Relaxed structures: Pm-3n V3Sn(100) on I41/amd Mo2N(001)

4 cells of V3Sn(100) on 5 of Mo2N(001), with [001] along [120]; the film is strained by −3.5% and −3.5% in the plane and +3.3% along its normal. The learned potential PET-MAD placed the film on the substrate, for up to three pairs of terminations. DFT then relaxed up to 6 Å on each side of the interface, with the rest of the substrate held and the rest of the film rigid, and the same atoms of each slab alone.

The interface (60 Mo, 30 N, 20 Sn and 60 V atoms), relaxed in r2SCAN+rVV10:
170
Lattice="4.2552 8.5105 0 -8.5105 4.2552 0 0 0 38.4" pbc="T T F"
N -0.026 2.052 7.631
N -4.282 6.308 7.631
N -0.026 6.307 7.631
N -4.282 10.563 7.631
N -0.026 10.563 7.631
Mo -2.152 2.256 7.926
Mo -6.408 6.511 7.926
Mo -2.152 6.511 7.926
Mo 2.103 6.511 7.926
Mo -2.152 10.767 7.926
Mo -4.269 4.224 7.973
Mo -0.014 4.224 7.973
Mo -4.269 8.479 7.973
Mo -0.014 8.479 7.973
Mo -4.269 12.735 7.973
Mo -6.407 4.263 9.682
Mo -2.151 4.263 9.682
Mo 2.104 4.263 9.682
Mo -2.151 8.518 9.682
Mo 2.104 8.518 9.682
Mo -0.029 2.08 9.8
Mo -4.285 6.335 9.8
Mo -0.03 6.335 9.8
Mo -4.285 10.59 9.8
Mo -0.029 10.59 9.8
N -2.166 2.107 9.923
N -6.421 6.362 9.923
N -2.166 6.362 9.923
N 2.089 6.362 9.923
N -2.166 10.617 9.923
Mo -0.034 0.022 11.727
Mo -4.289 4.277 11.727
Mo -0.034 4.277 11.727
Mo -4.289 8.533 11.727
Mo -0.034 8.533 11.727
N -6.433 4.256 11.808
N -2.178 4.256 11.808
N 2.077 4.256 11.808
N -2.178 8.511 11.808
N 2.077 8.511 11.808
Mo -2.111 2.131 11.992
Mo -6.366 6.386 11.992
Mo -2.111 6.386 11.992
Mo 2.145 6.386 11.992
Mo -2.11 10.641 11.992
Mo 0.003 2.127 13.646
Mo -4.272 6.377 13.648
Mo -4.252 10.644 13.647
Mo -0.015 10.641 13.648
Mo -0.002 6.383 13.682
N -8.487 4.25 13.849
N 0.01 4.241 13.812
N -4.264 4.257 13.848
N -4.249 8.509 13.828
N 0.006 8.518 13.808
Mo -6.379 4.25 13.925
Mo -2.147 4.252 13.889
Mo -6.377 8.511 13.908
Mo -2.125 8.5 13.905
Mo 2.159 8.504 13.89
Mo -2.125 2.132 15.562
Mo -2.134 6.4 15.58
Mo 2.139 6.37 15.579
N -4.256 2.145 15.726
N 0.006 2.107 15.723
N -4.249 6.371 15.731
N -4.256 10.644 15.731
Mo -6.394 6.351 15.797
N 0.003 6.381 15.786
Mo -2.113 10.675 15.795
Mo 0.035 4.277 15.921
Mo -4.246 8.509 15.943
Mo -0.017 8.488 15.919
Mo -8.449 4.241 16.002
Mo -4.3 4.268 16
N -2.117 2.129 17.561
N -2.107 6.331 17.584
N 2.127 6.434 17.586
Mo 2.083 4.248 17.682
Mo -2.06 8.517 17.679
Mo -0.046 2.22 17.828
Mo -2.073 4.239 17.814
Mo -4.324 6.411 17.834
Mo 2.094 8.525 17.809
Mo 0.068 10.55 17.832
Mo -4.166 10.607 17.833
Mo -6.371 4.253 17.857
N -6.403 6.407 17.923
Mo 0.009 6.382 17.884
N -2.086 10.613 17.921
V -0.195 0.13 19.344
V -4.045 4.122 19.35
V -2.222 6.758 19.449
V 2.244 6.01 19.45
V -6.547 6.849 19.922
V -1.946 10.183 19.922
V 0.135 3.78 20.124
Sn -4.245 8.512 20.1
V -0.116 9.003 20.134
Sn -2.118 2.134 20.305
Sn -6.376 4.26 20.706
V -2.142 4.753 20.844
Sn 0.011 6.39 20.785
V 2.166 8.024 20.843
V -4.266 5.934 20.884
V -4.222 11.089 20.888
V -0.065 1.049 21.796
V -4.174 3.22 21.798
V 2.254 5.324 21.834
V -2.232 7.455 21.833
Sn 1.074 3.191 22.917
Sn -1.051 9.586 22.92
V -1.611 3.101 23.042
V 1.634 9.676 23.042
V -4.746 7.545 23.057
V -3.742 9.488 23.058
V -5.851 5.29 23.16
Sn -3.179 5.317 23.239
V -0.513 5.346 23.2
V 0.537 7.432 23.2
Sn 3.202 7.46 23.239
V -2.636 11.743 23.161
V 0.046 1.129 24.349
V -4.279 3.137 24.35
V 2.105 5.27 24.362
V -2.084 7.505 24.362
Sn -2.116 2.136 25.653
V 0.067 3.703 25.653
Sn -6.371 4.264 25.653
V -2.167 4.822 25.653
V -4.188 5.831 25.653
Sn 0.012 6.392 25.653
V -6.423 6.949 25.653
V 2.194 7.959 25.653
Sn -4.243 8.519 25.653
V -0.04 9.077 25.653
V -2.061 10.086 25.653
V -4.295 11.205 25.653
V 0.008 1.068 26.92
V -4.247 3.196 26.92
V 2.136 5.323 26.92
V -2.119 7.451 26.92
Sn 1.078 3.192 28.099
Sn -3.177 5.32 28.099
Sn 3.206 7.447 28.099
Sn -1.05 9.575 28.099
V -1.616 3.126 28.246
V -5.871 5.254 28.246
V -0.485 5.39 28.23
V 0.512 7.381 28.246
V -4.741 7.518 28.23
V -3.744 9.509 28.246
V 1.642 9.645 28.23
V -2.613 11.773 28.23
V 0.008 1.068 29.473
V -4.247 3.196 29.473
V 2.136 5.324 29.473
V -2.119 7.451 29.473
V 0.215 3.615 30.601
V -2.33 4.887 30.603
V -4.041 5.742 30.601
V -6.585 7.014 30.603
V 2.342 7.87 30.601
V -0.202 9.142 30.603
V -1.913 9.998 30.601
V -4.457 11.27 30.603
Sn -2.124 2.124 30.901
Sn -6.379 4.252 30.901
Sn 0.004 6.38 30.901
Sn -4.251 8.507 30.901

The strained slab of Pm-3n V3Sn(100) alone (20 Sn and 60 V atoms), relaxed in r2SCAN+rVV10:
80
Lattice="4.2552 8.5105 0 -8.5105 4.2552 0 0 0 25.6" pbc="T T F"
V -3.772 4.101 7.066
V 2.611 6.229 7.066
V -2.579 6.487 7.051
V 3.803 8.615 7.05
Sn -2.09 2.123 7.854
Sn -6.365 4.261 7.855
Sn 0.019 6.387 7.854
Sn -4.218 8.506 7.854
V 0.224 3.634 8.266
V -6.544 7.018 8.267
V -0.162 9.145 8.266
V -1.904 10.016 8.265
V -2.021 4.742 8.463
V -4.31 5.887 8.463
V 2.073 8.015 8.462
V -4.148 11.126 8.463
V 0.034 1.076 9.347
V -4.231 3.183 9.338
V 2.152 5.312 9.338
V -2.094 7.457 9.347
V -1.612 3.1 10.655
V -5.87 5.229 10.655
V -0.457 5.416 10.652
V 0.514 7.356 10.655
V -4.71 7.542 10.653
V -3.74 9.484 10.655
V 1.673 9.671 10.653
V -2.584 11.798 10.653
Sn 1.094 3.195 10.799
Sn -3.163 5.319 10.803
Sn 3.22 7.448 10.803
Sn -1.034 9.577 10.798
V 0.025 1.06 11.995
V -4.225 3.199 12.001
V 2.159 5.328 12.001
V -2.103 7.442 11.995
Sn -2.099 2.132 13.261
V 0.084 3.699 13.261
Sn -6.354 4.26 13.261
V -2.151 4.818 13.261
V -4.171 5.827 13.261
Sn 0.029 6.387 13.261
V -6.406 6.945 13.261
V 2.211 7.954 13.261
Sn -4.226 8.515 13.261
V -0.023 9.073 13.261
V -2.044 10.082 13.261
V -4.278 11.2 13.261
V 0.025 1.064 14.529
V -4.23 3.191 14.529
V 2.153 5.319 14.529
V -2.103 7.447 14.529
Sn 1.095 3.188 15.707
Sn -3.16 5.315 15.707
Sn 3.223 7.443 15.707
Sn -1.033 9.571 15.707
V -0.468 5.386 15.839
V -4.724 7.513 15.839
V 1.659 9.641 15.839
V -2.596 11.768 15.839
V -1.599 3.122 15.855
V -5.854 5.25 15.855
V 0.529 7.377 15.855
V -3.727 9.505 15.855
V 0.025 1.064 17.082
V -4.23 3.192 17.082
V 2.153 5.32 17.082
V -2.103 7.447 17.082
V 0.231 3.611 18.21
V -2.313 4.882 18.212
V -4.024 5.738 18.21
V -6.568 7.01 18.212
V 2.359 7.866 18.21
V -0.185 9.138 18.212
V -1.896 9.994 18.21
V -4.441 11.265 18.212
Sn -2.107 2.12 18.509
Sn -6.362 4.248 18.509
Sn 0.021 6.375 18.509
Sn -4.234 8.503 18.509

The interface (60 Mo, 30 N, 20 Sn and 60 V atoms), relaxed in r2SCAN+rVV10:
170
Lattice="4.2552 8.5105 0 -8.5105 4.2552 0 0 0 38.4" pbc="T T F"
N -0.026 2.052 7.468
N -4.282 6.308 7.468
N -0.026 6.307 7.468
N -4.282 10.563 7.468
N -0.026 10.563 7.468
Mo -2.152 2.256 7.763
Mo -4.269 4.224 7.811
Mo -0.014 4.224 7.811
Mo -6.408 6.511 7.763
Mo -2.152 6.511 7.763
Mo 2.103 6.511 7.763
Mo -4.269 8.479 7.811
Mo -0.014 8.479 7.811
Mo -2.152 10.767 7.763
Mo -4.269 12.735 7.811
Mo -6.407 4.263 9.52
Mo -2.151 4.263 9.52
Mo 2.104 4.263 9.52
Mo -2.151 8.518 9.52
Mo 2.104 8.518 9.52
Mo -0.029 2.08 9.638
Mo -4.285 6.335 9.638
Mo -0.03 6.335 9.638
Mo -4.285 10.59 9.638
Mo -0.029 10.59 9.638
N -2.166 2.107 9.76
N -6.421 6.362 9.76
N -2.166 6.362 9.76
N 2.089 6.362 9.76
N -2.166 10.617 9.76
Mo -0.034 0.022 11.565
N -6.433 4.256 11.646
Mo -4.289 4.277 11.565
N -2.178 4.256 11.646
Mo -0.034 4.277 11.565
N 2.077 4.256 11.646
Mo -4.289 8.533 11.565
N -2.178 8.511 11.646
Mo -0.034 8.533 11.565
N 2.077 8.511 11.646
Mo -2.111 2.131 11.83
Mo -6.366 6.386 11.83
Mo -2.111 6.386 11.83
Mo 2.145 6.386 11.83
Mo -2.11 10.641 11.83
Mo -0.016 2.129 13.437
Mo -4.266 6.38 13.406
Mo 0.01 6.384 13.509
Mo -4.266 10.639 13.494
Mo -0.003 10.631 13.543
N -4.254 4.256 13.664
Mo -2.12 4.256 13.737
N 0.018 4.253 13.655
Mo -6.37 8.516 13.738
N -4.246 8.519 13.671
N 0.007 8.506 13.653
Mo 2.141 8.53 13.749
N -4.241 12.753 13.664
Mo -6.368 4.256 13.754
Mo -2.139 8.509 13.764
N -4.246 6.392 15.409
N 0.003 2.117 15.476
Mo -2.125 2.175 15.479
Mo -6.371 6.409 15.544
Mo -2.126 6.37 15.549
N 0.033 6.373 15.608
N -4.256 10.631 15.615
N -4.269 2.142 15.681
Mo -8.477 4.238 15.771
Mo -4.255 4.246 15.79
Mo 0.022 4.244 15.761
Mo 2.126 6.264 15.841
Mo -4.236 8.531 15.791
Mo -0.031 8.522 15.774
Mo -2.133 10.641 15.811
Mo 2.147 8.507 17.399
N -2.156 2.063 17.524
Mo -6.391 4.331 17.527
Mo -4.22 6.409 17.477
Mo -2.077 8.535 17.504
Mo 0.033 2.187 17.551
Mo -2.035 4.21 17.55
Mo 2.045 4.211 17.744
Mo -0.106 6.207 17.72
N -6.336 6.379 17.68
N -2.163 6.413 17.653
Mo -4.225 10.732 17.735
Mo -4.282 2.18 17.843
N 2.095 6.401 18.062
N -2.174 10.768 18.18
V -1.932 1.801 19.467
V -2.757 6.927 19.534
V -5.392 6.019 19.583
V -0.285 3.774 19.732
V 2.49 7.752 19.673
Sn -0.226 8.009 19.8
V -5.908 3.455 19.874
Sn -3.321 4.124 19.922
V 1.169 5.625 19.886
Sn -4.695 8.878 19.859
V -2.221 9.727 19.873
Sn -7.966 5.234 19.99
V 0.36 10.189 21.049
V -4.079 11.363 21.037
V -1.54 5.805 21.081
V -6.477 7.427 21.123
V -1.978 3.053 22.239
Sn -4.015 6.589 22.21
V -6.296 5.041 22.286
V 2.57 6.041 22.319
V -1.714 8.137 22.262
Sn 2.456 8.818 22.263
Sn 0.293 4.578 22.421
V 0.345 7.232 22.413
Sn -1.842 10.849 22.39
V 0.255 1.946 22.543
V -4.021 3.965 22.516
V -3.942 9.226 22.512
V -1.878 5.608 23.612
V -6.089 7.686 23.619
V 0.323 9.825 23.613
V -3.977 11.937 23.62
V -1.319 1.256 24.897
V -5.574 3.384 24.897
Sn -2.89 3.436 24.894
V -0.203 3.493 24.897
V 0.809 5.511 24.897
Sn -7.145 5.563 24.894
V -4.458 5.621 24.897
V -3.446 7.639 24.897
Sn -0.762 7.691 24.894
V 1.925 7.748 24.897
Sn -5.017 9.819 24.894
V -2.331 9.876 24.897
V -1.827 5.565 26.137
V -6.082 7.692 26.137
V 0.301 9.82 26.137
V -3.954 11.947 26.137
V 0.362 1.814 27.427
V -1.883 2.935 27.426
V -3.894 3.941 27.427
Sn 0.303 4.502 27.387
V -6.138 5.063 27.426
V 2.489 6.069 27.427
Sn -3.953 6.63 27.387
V 0.245 7.19 27.426
V -1.766 8.197 27.427
Sn 2.43 8.757 27.387
V -4.011 9.318 27.426
Sn -1.825 10.885 27.387
V -1.826 5.565 28.759
V -6.081 7.692 28.759
V 0.302 9.82 28.759
V -3.953 11.948 28.759
V -1.371 1.163 29.92
V -5.626 3.291 29.92
V -0.159 3.588 29.913
V 0.757 5.418 29.92
V -4.415 5.716 29.913
V -3.498 7.546 29.92
V 1.968 7.843 29.913
V -2.287 9.971 29.913
Sn -2.892 3.439 30.051
Sn -7.147 5.566 30.051
Sn -0.764 7.694 30.051
Sn -5.019 9.822 30.051
V -1.845 5.575 31.058
V -6.1 7.703 31.058
V 0.283 9.831 31.058
V -3.972 11.958 31.058

The strained slab of Pm-3n V3Sn(100) alone (20 Sn and 60 V atoms), relaxed in r2SCAN+rVV10:
80
Lattice="4.2552 8.5105 0 -8.5105 4.2552 0 0 0 25.6" pbc="T T F"
Sn -2.909 3.477 6.946
Sn -7.107 5.551 6.947
Sn -0.784 7.734 6.947
Sn -4.982 9.808 6.946
V -1.215 1.479 7.579
V -0.29 3.296 7.579
V -5.524 3.466 7.569
V -4.493 5.56 7.571
V 0.909 5.735 7.578
V 1.835 7.551 7.579
V -3.398 7.726 7.571
V -2.367 9.82 7.569
V -1.852 5.599 8.473
V -6.041 7.686 8.473
V 0.276 9.855 8.474
V -3.913 11.94 8.474
V 0.38 1.822 9.708
V -1.888 2.957 9.708
V -3.909 3.968 9.735
V -6.112 5.063 9.737
V 2.507 6.077 9.708
V 0.239 7.212 9.709
V -1.781 8.224 9.736
V -3.983 9.319 9.735
Sn 0.31 4.517 9.881
Sn -3.946 6.644 9.924
Sn 2.437 8.772 9.881
Sn -1.818 10.899 9.924
V -1.815 5.576 11.086
V -6.079 7.708 11.086
V 0.313 9.832 11.086
V -3.951 11.963 11.086
V -1.313 1.271 12.348
V -5.568 3.398 12.348
Sn -2.884 3.45 12.345
V -0.198 3.508 12.347
V 0.814 5.526 12.348
Sn -7.139 5.578 12.345
V -4.453 5.635 12.347
V -3.441 7.654 12.348
Sn -0.756 7.706 12.345
V 1.93 7.763 12.347
Sn -5.012 9.833 12.345
V -2.325 9.891 12.347
V -1.821 5.579 13.587
V -6.076 7.707 13.587
V 0.307 9.834 13.587
V -3.949 11.962 13.587
Sn 0.308 4.517 14.838
Sn -3.947 6.644 14.838
Sn 2.436 8.772 14.838
Sn -1.819 10.9 14.838
V 0.367 1.828 14.878
V -1.877 2.95 14.877
V -3.888 3.956 14.878
V -6.133 5.077 14.877
V 2.495 6.084 14.878
V 0.25 7.205 14.877
V -1.761 8.211 14.878
V -4.005 9.333 14.877
V -1.82 5.579 16.209
V -6.076 7.707 16.209
V 0.307 9.835 16.209
V -3.948 11.962 16.209
V -1.365 1.178 17.37
V -5.621 3.305 17.37
V -0.154 3.603 17.364
V 0.762 5.433 17.37
V -4.409 5.73 17.364
V -3.493 7.561 17.37
V 1.974 7.858 17.364
V -2.281 9.986 17.364
Sn -2.886 3.454 17.502
Sn -7.141 5.581 17.502
Sn -0.758 7.709 17.502
Sn -5.014 9.836 17.502
V -1.839 5.59 18.508
V -6.095 7.718 18.508
V 0.288 9.845 18.508
V -3.967 11.973 18.508
